Relaxed surfaces of BaHf3Sb4 (Fmmm)

Miller indices refer to the conventional cell with roughly a = 6.2 Å, b = 10.7 Å, c = 25.8 Å. A slab's termination, or an adsorbate's site, needn't be the most stable one. Unless it was free, the lattice is the bulk crystal's, which may come from another functional.

A (001) slab (2 Ba, 6 Hf and 8 Sb atoms), relaxed in r2SCAN+rVV10:
16
Lattice="6.1525 0 0 -3.0541 5.3409 0 0 0 26.2504" pbc="T T F"
Ba 0 0 7.924
Sb 3.085 1.78 8.503
Sb 0.014 3.561 8.503
Hf 3.076 0 10.818
Hf -1.527 2.67 10.818
Hf 1.549 2.67 10.818
Sb 0 0 11.374
Sb 3.086 1.779 13.125
Sb 0.013 3.562 13.125
Sb 0 0 14.877
Hf 3.076 0 15.432
Hf -1.527 2.67 15.432
Hf 1.549 2.67 15.432
Sb 3.085 1.78 17.747
Sb 0.014 3.561 17.747
Ba 0 0 18.327

A (133) slab (8 Ba, 24 Hf and 32 Sb atoms), relaxed in r2SCAN+rVV10:
64
Lattice="10.6819 0 0 2.6514 13.9502 0 0 0 27.3392" pbc="T T F"
Sb 9.199 11.95 7.627
Sb 5.197 8.551 8.355
Hf 5.28 0.299 8.719
Sb 11.5 6.951 8.808
Hf 10.41 9.595 8.774
Sb 2.71 13.507 8.809
Sb 3.342 2.243 8.86
Ba 7.724 6.011 8.973
Hf 6.822 11.028 9.08
Sb 7.265 2.189 9.292
Ba 10.616 2.836 9.662
Hf 2.794 8.784 9.875
Hf 10.727 13.46 9.86
Hf 5.23 13.737 10.12
Sb 8.207 9.091 10.473
Sb 11.724 10.934 10.772
Sb 4.483 11.035 10.842
Hf 5.451 8.304 11.345
Sb 7.958 12.715 11.355
Hf 10.766 8.233 11.471
Ba 2.646 4.904 11.641
Hf 2.642 13.175 11.781
Sb 9.815 5.515 11.936
Sb 6.148 5.581 12.006
Sb 8.737 1.28 12.24
Sb 1.789 1.417 12.414
Ba 5.33 1.946 12.546
Sb 2.771 8.11 12.882
Hf 8.055 7.63 12.952
Hf 10.706 12.514 13.019
Hf 5.321 12.675 13.122
Sb 6.25 9.923 13.638
Sb 9.837 9.837 13.701
Hf 10.765 7.085 14.217
Hf 5.381 7.246 14.32
Hf 8.032 12.131 14.387
Sb 2.634 11.651 14.457
Ba 8.105 3.864 14.793
Sb 0.964 4.393 14.925
Sb 4.698 4.53 15.099
Sb 7.288 0.229 15.333
Sb 3.62 0.295 15.403
Hf 2.763 6.585 15.558
Ba 10.789 0.906 15.698
Hf 5.321 11.527 15.868
Sb 8.129 7.045 15.984
Hf 10.635 11.456 15.994
Sb 11.604 8.725 16.497
Sb 4.362 8.826 16.568
Sb 7.879 10.669 16.866
Hf 10.857 6.023 17.219
Hf 5.359 6.3 17.479
Hf 2.611 10.976 17.464
Ba 2.82 2.974 17.677
Sb 6.17 3.621 18.047
Hf 9.265 8.732 18.259
Ba 8.362 13.749 18.366
Sb 10.093 3.567 18.479
Sb 2.695 6.254 18.53
Sb 4.586 12.809 18.531
Hf 8.155 5.511 18.62
Hf 5.677 10.165 18.565
Sb 10.889 11.209 18.984
Sb 6.887 7.811 19.713

A (133) slab (12 Ba, 36 Hf and 48 Sb atoms), relaxed in r2SCAN+rVV10:
96
Lattice="10.6819 0 0 2.6514 13.9502 0 0 0 33.1453" pbc="T T F"
Sb 9.229 11.905 7.595
Sb 5.189 8.522 8.394
Hf 5.303 0.27 8.655
Sb 3.373 2.231 8.838
Hf 10.419 9.563 8.773
Sb 2.715 13.525 8.757
Sb 11.508 6.926 8.896
Ba 7.702 6.009 9.024
Hf 6.854 10.988 9.057
Sb 7.294 2.176 9.191
Ba 10.652 2.863 9.674
Hf 10.738 13.459 9.82
Hf 2.791 8.779 9.92
Hf 5.256 13.71 10.043
Sb 8.231 9.095 10.507
Sb 11.721 10.932 10.75
Sb 4.498 11.042 10.776
Sb 7.97 12.691 11.318
Hf 5.464 8.37 11.422
Hf 10.781 8.251 11.542
Hf 2.667 13.164 11.714
Ba 2.636 4.944 11.831
Sb 9.841 5.549 12.007
Sb 6.141 5.628 12.032
Sb 8.759 1.272 12.192
Sb 1.848 1.366 12.348
Ba 5.349 1.952 12.397
Hf 8.064 7.659 12.987
Sb 2.775 8.22 12.992
Hf 10.709 12.528 12.991
Hf 5.361 12.627 13.089
Sb 6.304 9.929 13.697
Sb 9.86 9.878 13.747
Hf 10.735 7.138 14.34
Sb 2.709 11.572 14.322
Hf 5.376 7.255 14.362
Hf 8.067 12.106 14.465
Ba 8.05 3.932 14.733
Sb 4.49 4.512 14.923
Sb 0.952 4.461 15.022
Sb 7.18 0.345 15.158
Sb 3.639 0.313 15.281
Ba 10.721 0.885 15.448
Hf 2.727 6.674 15.759
Hf 5.388 11.545 15.938
Sb 8.047 7.177 15.985
Hf 10.72 11.622 15.953
Sb 11.624 8.879 16.517
Sb 4.488 8.847 16.628
Hf 5.392 6.103 17.192
Hf 10.724 6.18 17.207
Sb 8.065 10.548 17.161
Hf 2.703 11.051 17.386
Ba 2.739 2.89 17.697
Sb 9.821 3.462 17.864
Sb 6.28 3.43 17.987
Sb 4.478 13.264 18.123
Sb 11.622 13.213 18.222
Ba 8.062 13.793 18.413
Hf 8.045 5.619 18.68
Sb 2.722 6.153 18.823
Hf 10.736 10.47 18.784
Hf 5.377 10.587 18.805
Sb 6.252 7.847 19.398
Sb 9.808 7.796 19.448
Hf 10.751 5.098 20.056
Hf 5.403 5.197 20.154
Sb 2.655 9.505 20.153
Hf 8.048 10.066 20.159
Ba 8.111 1.823 20.748
Sb 0.931 2.409 20.797
Sb 4.702 2.503 20.953
Sb 9.971 12.097 21.113
Sb 6.271 12.176 21.138
Ba 2.794 12.781 21.315
Hf 2.763 4.561 21.431
Hf 5.331 9.474 21.603
Hf 10.648 9.355 21.724
Sb 8.142 5.034 21.827
Sb 11.614 6.683 22.369
Sb 4.391 6.793 22.395
Sb 7.882 8.63 22.638
Hf 10.856 4.015 23.103
Hf 2.639 8.946 23.225
Hf 5.374 4.266 23.325
Ba 2.809 0.912 23.471
Sb 6.166 1.599 23.955
Hf 9.258 6.737 24.088
Ba 8.411 11.716 24.121
Sb 4.605 10.799 24.25
Sb 10.088 1.544 24.307
Sb 2.715 4.2 24.388
Hf 5.693 8.162 24.372
Hf 8.157 3.505 24.491
Sb 10.923 9.203 24.751
Sb 6.883 5.82 25.55

A (111) slab (4 Ba, 12 Hf and 16 Sb atoms), relaxed in r2SCAN+rVV10:
32
Lattice="6.1525 0 0 -1.5492 13.433 0 0 0 25.5771" pbc="T T F"
Sb -0.014 1.925 7.883
Hf 3.074 2.09 8.016
Ba -0.09 5.269 8.631
Sb 1.549 8.458 8.739
Sb 1.566 12.916 8.915
Hf 3.003 10.623 9.941
Sb 3.014 4.145 9.972
Sb 4.609 8.222 9.956
Hf 0.072 10.653 9.957
Hf 1.558 1.592 10.465
Hf 4.624 1.673 10.49
Sb 4.589 12.675 11.103
Sb 0.063 3.811 11.777
Ba 1.509 7.171 11.965
Hf 4.618 10.008 12.461
Sb 1.542 10.566 12.529
Sb 3.106 0.743 13.048
Hf 0.029 1.302 13.116
Ba 3.138 4.138 13.612
Sb 4.585 7.499 13.8
Sb 4.662 12.068 14.474
Hf 0.023 9.636 15.087
Hf 3.09 9.718 15.112
Hf 1.645 0.686 15.636
Hf 4.575 0.657 15.62
Sb 0.039 3.088 15.621
Sb 1.634 7.164 15.605
Sb 1.532 11.827 16.662
Sb 3.099 2.852 16.838
Ba 4.738 6.041 16.946
Hf 1.574 9.22 17.561
Sb 4.661 9.385 17.695

A (311) slab (12 Ba, 36 Hf and 48 Sb atoms), relaxed in r2SCAN+rVV10:
96
Lattice="14.1999 0 0 -5.9835 15.1203 0 0 0 27.8376" pbc="T T F"
Sb 11.465 5.989 7.835
Sb 2.772 5.392 7.893
Hf -0.035 5.543 8.212
Hf -2.814 12.786 8.239
Ba 5.215 8.058 8.502
Sb 10.486 0.791 8.635
Sb 1.548 7.949 8.657
Hf 12.121 3.28 8.955
Sb 8.55 8.896 9.021
Sb 8.805 12.84 9.105
Hf 1.183 3.122 9.2
Sb -2.363 10.209 9.198
Sb 4.605 11.478 9.174
Ba 0.95 11.45 9.26
Hf 6.124 13.769 9.645
Sb -1.052 14.466 9.559
Hf 9.328 6.217 9.725
Hf -1.065 7.681 9.987
Hf 2.13 0.136 10.085
Sb 13.654 1.115 10.152
Ba 7.415 2.23 10.209
Sb 3.719 2.603 10.337
Hf 7.105 10.894 10.612
Sb 6.708 5.691 10.845
Sb 10.419 3.724 11.064
Sb -0.307 4.876 11.08
Hf -2.897 12.529 11.078
Ba 2.962 6.093 11.425
Hf 11.089 0.754 11.593
Sb 10.867 7.371 11.738
Hf 8.05 8.171 11.842
Sb 0.915 9.03 11.795
Sb 5.262 8.962 11.88
Hf 1.299 2.372 12.117
Hf -1.883 9.799 12.187
Sb 9.489 10.663 12.287
Ba 3.362 11.883 12.541
Sb -0.333 12.249 12.51
Sb 6.52 13.237 12.656
Hf 8.927 5.463 12.83
Sb 8.625 0.3 12.984
Sb -4.259 14.541 12.97
Ba 4.933 0.632 13.134
Hf -0.811 7.158 13.173
Sb 12.933 1.896 13.509
Hf 10.101 2.75 13.756
Sb 7.191 3.392 13.809
Hf 6.999 10.274 13.767
Sb 3.02 3.747 14.029
Hf 0.11 4.389 14.082
Hf -2.772 11.985 14.071
Sb 11.478 5.242 14.329
Ba 5.277 6.507 14.704
Hf 5.038 15.101 14.664
Sb 1.586 6.838 14.854
Sb 8.486 7.718 14.868
Hf 1.284 1.676 15.008
Sb -2.292 9.022 15.182
Sb 4.56 10.009 15.327
Ba 0.865 10.376 15.296
Sb 8.939 11.596 15.551
Hf 8.912 4.767 15.72
Hf 6.111 12.459 15.651
Sb 3.312 13.229 16.043
Sb -1.034 13.297 15.957
Hf -3.823 14.088 15.995
Sb 7.56 14.888 16.1
Hf -0.878 6.384 16.245
Ba 7.249 1.046 16.412
Sb 10.518 2.263 16.758
Sb -0.208 3.414 16.774
Hf 7.124 9.73 16.76
Sb 3.503 1.448 16.993
Hf -2.878 11.365 17.226
Sb 6.491 4.535 17.5
Ba 2.796 4.908 17.628
Sb 10.757 6.023 17.686
Hf 8.081 7.002 17.753
Hf 5.292 14.578 17.851
Hf 0.883 0.922 18.112
Hf -1.896 8.49 18.193
Sb 5.28 7.793 18.279
Hf 9.028 4.017 18.638
Ba 3.278 10.809 18.578
Sb 6.591 12.05 18.64
Sb 9.622 9.419 18.733
Sb -0.378 10.781 18.663
Sb -4.323 13.363 18.817
Hf 12.29 3.859 18.883
Sb -0.275 6.348 19.202
Sb 2.679 14.31 19.18
Ba -0.988 14.201 19.336
Hf 10.246 1.595 19.626
Hf 7.042 9.472 19.599
Sb 7.439 1.747 19.944
Sb 12.946 1.149 20.002

A (121) slab (12 Ba, 36 Hf and 48 Sb atoms), relaxed in r2SCAN+rVV10:
96
Lattice="13.5221 0 0 2.8195 16.0573 0 0 0 27.3433" pbc="T T F"
Sb 15.473 15.375 7.652
Sb 4.418 1.004 8.04
Ba 9.87 12.561 8.094
Hf 1.676 0.268 8.155
Sb 10.623 4.323 8.218
Hf 3.273 8.645 8.241
Sb 9.821 8.915 8.643
Hf 12.671 2.118 8.717
Sb 13.14 12.021 8.674
Sb 6.475 14.26 8.66
Sb 14.191 8.08 8.845
Hf 2.23 2.92 9.12
Sb 3.129 11.289 9.135
Hf 11.606 6.804 9.247
Hf 13.291 14.772 9.406
Ba 7.753 2.387 9.667
Ba 6.521 10.724 9.654
Sb 13.639 4.635 9.843
Sb 5.186 7.406 9.822
Hf 3.807 14.038 9.912
Hf 2.601 6.042 10.039
Hf 12.135 9.752 10.199
Sb 4.549 3.894 10.442
Sb 10.569 14.914 10.445
Sb 10.945 1.397 10.721
Sb 1.033 0.927 10.963
Hf 2.81 8.949 11.021
Hf 10.993 4.474 11.183
Sb 9.732 11.193 11.26
Hf 12.23 12.624 11.444
Ba 4.457 0.4 11.534
Sb 14.908 13.859 11.479
Ba 8.413 7.985 11.881
Hf 1.986 3.724 12.012
Sb 5.861 13.248 11.965
Sb 14.19 10.525 12.085
Hf 3.332 11.823 12.14
Sb 11.756 7.336 12.252
Sb 8.417 4.461 12.448
Hf 12.656 15.434 12.469
Sb 5.196 9.642 12.659
Sb 1.811 6.713 12.856
Hf 3.613 14.674 13.1
Sb 12.841 3.63 13.222
Sb 7.575 1.026 13.263
Ba 5.168 6.098 13.343
Hf 11.561 10.351 13.33
Hf 10.202 2.309 13.361
Hf 1.205 1.522 13.983
Hf 2.666 9.537 14.014
Ba 9.059 13.79 14.001
Sb 12.088 0.201 14.122
Sb 3.833 2.805 14.08
Hf 10.614 5.214 14.244
Sb 12.416 13.176 14.488
Sb 9.031 10.246 14.684
Hf 1.571 4.455 14.874
Sb 5.81 15.427 14.895
Sb 2.471 12.553 15.091
Hf 10.895 8.065 15.203
Hf 9.422 0.107 15.331
Sb 13.559 9.363 15.259
Sb 8.366 6.64 15.378
Ba 5.814 11.904 15.462
Ba 6.951 3.431 15.809
Sb 12.841 6.03 15.865
Hf 1.997 7.264 15.9
Sb 4.495 8.696 16.083
Hf 3.234 15.414 16.161
Hf 11.417 10.94 16.322
Sb 10.375 2.904 16.381
Sb 0.463 2.434 16.622
Sb 3.658 4.975 16.899
Sb 9.678 15.994 16.901
Hf 2.092 10.137 17.144
Hf 11.625 13.846 17.304
Hf 10.42 5.85 17.431
Sb 9.041 12.482 17.521
Sb 14.11 15.253 17.5
Ba 3.654 1.444 17.676
Ba 7.706 9.164 17.689
Hf 0.936 5.117 17.937
Hf 2.621 13.084 18.097
Hf 9.177 0.911 18.224
Sb 11.098 8.599 18.208
Sb 13.558 11.808 18.498
Hf 12.259 1.713 18.626
Sb 7.752 5.628 18.683
Sb 14.609 7.867 18.67
Sb 4.406 10.974 18.7
Hf 10.954 11.243 19.103
Sb 3.604 15.565 19.125
Hf 9.732 3.563 19.188
Ba 4.357 7.328 19.25
Sb 6.99 2.827 19.304
Sb 12.276 4.513 19.691

A (010) slab (4 Ba, 12 Hf and 16 Sb atoms), relaxed in r2SCAN+rVV10:
32
Lattice="6.1746 0 0 -3.0873 13.1649 0 0 0 26.4436" pbc="T T F"
Sb 3.087 10.99 7.888
Hf 0 10.871 7.989
Ba 3.087 7.568 8.366
Sb 3.087 0.088 9.369
Sb 0 8.517 9.537
Sb 3.087 4.491 9.884
Hf -1.541 10.866 10.497
Hf 1.541 10.866 10.497
Hf 1.612 2.202 10.716
Hf 4.563 2.202 10.716
Sb 0 4.582 11.167
Sb 3.087 13.146 11.429
Sb 3.087 8.546 11.547
Ba 0 7.872 13.094
Hf 3.087 10.86 13.158
Sb 0 11.336 13.176
Sb 3.087 1.829 13.268
Hf 0 2.305 13.285
Ba 3.087 5.293 13.35
Sb 0 4.618 14.897
Sb 0 0.019 15.015
Sb 3.087 8.583 15.276
Hf -1.476 10.963 15.728
Hf 1.476 10.963 15.728
Hf 1.546 2.299 15.947
Hf 4.628 2.299 15.947
Sb 0 8.674 16.56
Sb 3.087 4.648 16.907
Sb 0 13.077 17.075
Ba 0 5.597 18.078
Hf 3.087 2.294 18.454
Sb 0 2.175 18.556

A (010) slab (6 Ba, 18 Hf and 24 Sb atoms), relaxed in r2SCAN+rVV10:
48
Lattice="6.1746 0 0 -3.0873 13.1649 0 0 0 31.7654" pbc="T T F"
Sb 3.087 10.971 7.895
Hf 0 10.846 7.989
Ba 3.087 7.566 8.372
Sb 3.087 0.056 9.351
Sb 0 8.514 9.564
Sb 3.087 4.463 9.814
Hf -1.538 10.853 10.534
Hf 1.538 10.853 10.534
Hf 1.616 2.18 10.678
Hf 4.558 2.18 10.678
Sb 0 4.556 11.181
Sb 3.087 13.132 11.406
Sb 3.087 8.572 11.558
Sb 3.087 1.763 13.236
Hf 0 2.293 13.249
Ba 3.087 5.241 13.242
Ba 0 7.895 13.203
Hf 3.087 10.885 13.224
Sb 0 11.36 13.222
Sb 0 4.637 14.938
Sb 0 0 15.018
Sb 3.087 8.531 14.983
Hf 1.545 2.334 15.895
Hf 4.63 2.334 15.895
Hf -1.545 10.831 15.87
Hf 1.545 10.831 15.87
Sb 3.087 0 16.748
Sb 3.087 4.634 16.783
Sb 0 8.528 16.827
Sb 0 1.805 18.543
Hf 3.087 2.28 18.541
Ba 3.087 7.924 18.523
Hf 0 10.872 18.516
Sb 3.087 11.402 18.529
Ba 0 5.27 18.563
Sb 3.087 4.593 20.207
Sb 3.087 0.033 20.36
Sb 0 8.609 20.584
Hf -1.616 10.985 21.087
Hf 1.616 10.985 21.087
Hf 1.538 2.311 21.231
Hf 4.637 2.311 21.231
Sb 3.087 8.702 21.951
Sb 0 4.651 22.201
Sb 3.087 13.108 22.415
Ba 3.087 5.599 23.393
Hf 0 2.319 23.776
Sb 3.087 2.194 23.871

A (331) slab (12 Ba, 36 Hf and 48 Sb atoms), relaxed in r2SCAN+rVV10 with the first 40 atoms held:
96
Lattice="6.1525 0 0 -1.5492 39.5849 0 0 0 27.0365" pbc="T T F"
Sb 4.595 34.498 11.452
Hf 0.022 23.586 11.585
Sb 3.098 24.174 11.625
Sb -1.481 39.106 11.72
Sb 1.525 12.713 11.764
Sb 3.098 27.645 11.859
Hf 0.022 28.233 11.899
Sb 1.602 17.321 12.032
Sb -0.008 4.123 12.075
Ba 3.098 31.123 12.095
Hf 0.022 36.721 12.473
Hf 3.098 36.79 12.478
Hf 4.648 1.714 12.783
Hf 1.571 1.783 12.787
Ba 4.648 7.381 13.166
Sb -0.008 21.183 13.229
Sb 1.602 34.381 13.185
Hf 1.571 10.271 13.361
Sb 4.648 10.859 13.401
Sb 0.068 25.791 13.496
Sb 1.525 38.983 13.541
Sb 4.648 14.33 13.636
Hf 1.571 14.918 13.675
Sb 3.151 4.006 13.808
Ba 4.648 17.808 13.871
Sb -0.008 30.393 13.852
Hf 1.571 23.406 14.249
Hf 4.648 23.475 14.254
Hf 4.648 27.984 14.559
Hf 1.571 28.053 14.564
Ba 4.648 33.651 14.942
Sb 1.541 7.868 15.005
Sb 3.151 21.065 14.961
Hf 1.571 36.541 15.137
Sb 4.648 37.129 15.177
Sb 1.617 12.476 15.272
Sb 3.074 25.668 15.317
Sb 0.044 1.015 15.412
Hf 3.12 1.603 15.452
Sb 3.151 30.276 15.584
Sb 3.103 26.198 7.612
Sb 3.08 21.683 8.102
Sb 1.538 15.046 8.348
Hf 4.628 15.244 8.461
Ba 1.445 18.431 8.688
Sb 3.052 30.606 8.69
Hf 1.643 24.077 8.961
Hf 4.538 24.057 8.957
Sb 0.001 21.643 9.226
Hf 1.645 28.11 9.232
Hf 4.542 28.143 9.237
Sb 4.682 12.752 9.623
Ba 1.453 33.805 9.727
Sb 0.027 30.497 9.826
Sb 4.582 8.259 9.852
Sb 1.545 37.282 9.921
Hf 4.621 36.905 9.986
Sb 0.001 26.026 10.091
Sb 3.094 1.547 10.183
Sb 4.563 17.478 10.195
Hf 0.017 1.931 10.299
Ba 3.016 4.996 10.444
Hf -0.049 10.532 10.822
Hf 3.175 10.597 10.821
Hf 3.108 14.988 10.966
Hf 0.019 15.083 10.989
Sb 1.585 8.176 11.114
Ba 3.136 20.701 11.433
Ba 0.006 4.488 15.604
Sb 1.558 17.013 15.922
Hf 3.124 10.106 16.047
Hf 0.034 10.201 16.071
Hf -0.033 14.592 16.215
Hf 3.192 14.657 16.215
Ba 0.127 20.193 16.592
Hf 3.126 23.258 16.737
Sb 4.732 7.711 16.841
Sb 0.048 23.642 16.854
Sb 1.592 38.748 16.945
Sb 0.049 27.492 17.116
Hf 3.125 27.869 17.051
Sb 4.713 16.93 17.184
Sb 1.566 34.277 17.211
Ba 0.14 30.969 17.309
Sb 4.613 12.437 17.414
Sb 3.142 3.546 17.811
Hf 3.204 36.631 17.799
Hf -0.051 36.664 17.804
Hf 1.499 1.112 18.075
Hf 4.757 1.132 18.079
Ba 1.698 6.758 18.349
Sb 4.694 34.167 18.347
Hf 4.667 9.945 18.575
Sb 1.605 10.143 18.688
Sb 0.062 3.506 18.934
Sb -1.51 38.576 19.425

A (110) slab (8 Ba, 24 Hf and 32 Sb atoms), relaxed in r2SCAN+rVV10 with the first 26 atoms held:
64
Lattice="6.1525 0 0 0 26.3298 0 0 0 25.6365" pbc="T T F"
Sb 3.098 1.739 11.483
Hf 0.022 2.329 11.483
Ba 3.098 5.225 11.483
Hf 0.022 10.836 11.483
Hf 3.098 10.905 11.483
Hf 3.098 15.425 11.483
Hf 0.022 15.494 11.483
Ba 3.098 21.105 11.483
Hf 0.022 24.001 11.483
Sb 3.098 24.59 11.483
Sb 1.602 8.549 12.351
Sb 1.525 13.165 12.396
Sb 1.602 17.781 12.351
Sb 0.068 0 13.241
Sb 6.144 4.616 13.285
Sb 6.144 21.714 13.285
Hf 1.571 2.329 14.153
Hf 4.648 2.26 14.153
Ba 4.648 7.94 14.153
Hf 1.571 10.836 14.153
Sb 4.648 11.426 14.153
Sb 4.648 14.904 14.153
Hf 1.571 15.494 14.153
Ba 4.648 18.39 14.153
Hf 1.571 24.001 14.153
Hf 4.648 24.07 14.153
Sb 3.118 0 7.339
Sb 3.048 4.471 8.122
Sb 3.048 21.859 8.122
Hf 1.649 2.014 8.827
Hf 4.543 2.054 8.833
Hf 1.649 24.316 8.827
Hf 4.543 24.276 8.833
Ba 1.445 7.737 8.899
Sb 1.539 11.232 8.891
Sb 1.539 15.098 8.891
Ba 1.445 18.593 8.899
Hf 4.611 10.84 8.963
Hf 4.611 15.489 8.963
Sb 0.032 4.442 9.251
Sb 0.032 21.888 9.251
Sb 0.001 0 9.829
Sb 4.565 8.489 10.46
Sb 4.668 13.165 10.496
Sb 4.565 17.841 10.46
Sb 3.078 0 15.141
Sb 3.181 4.676 15.176
Sb 3.181 21.654 15.176
Sb 1.592 13.165 15.807
Sb 1.562 8.723 16.385
Sb 1.562 17.607 16.385
Sb 0.054 1.933 16.746
Hf 3.135 2.325 16.673
Ba 0.148 5.428 16.738
Ba 0.148 20.902 16.738
Hf 3.135 24.005 16.673
Sb 0.054 24.397 16.746
Hf 3.203 11.111 16.803
Hf 6.097 11.151 16.81
Hf 3.203 15.219 16.803
Hf 6.097 15.179 16.81
Sb 4.698 8.694 17.515
Sb 4.698 17.636 17.515
Sb 4.628 13.165 18.297
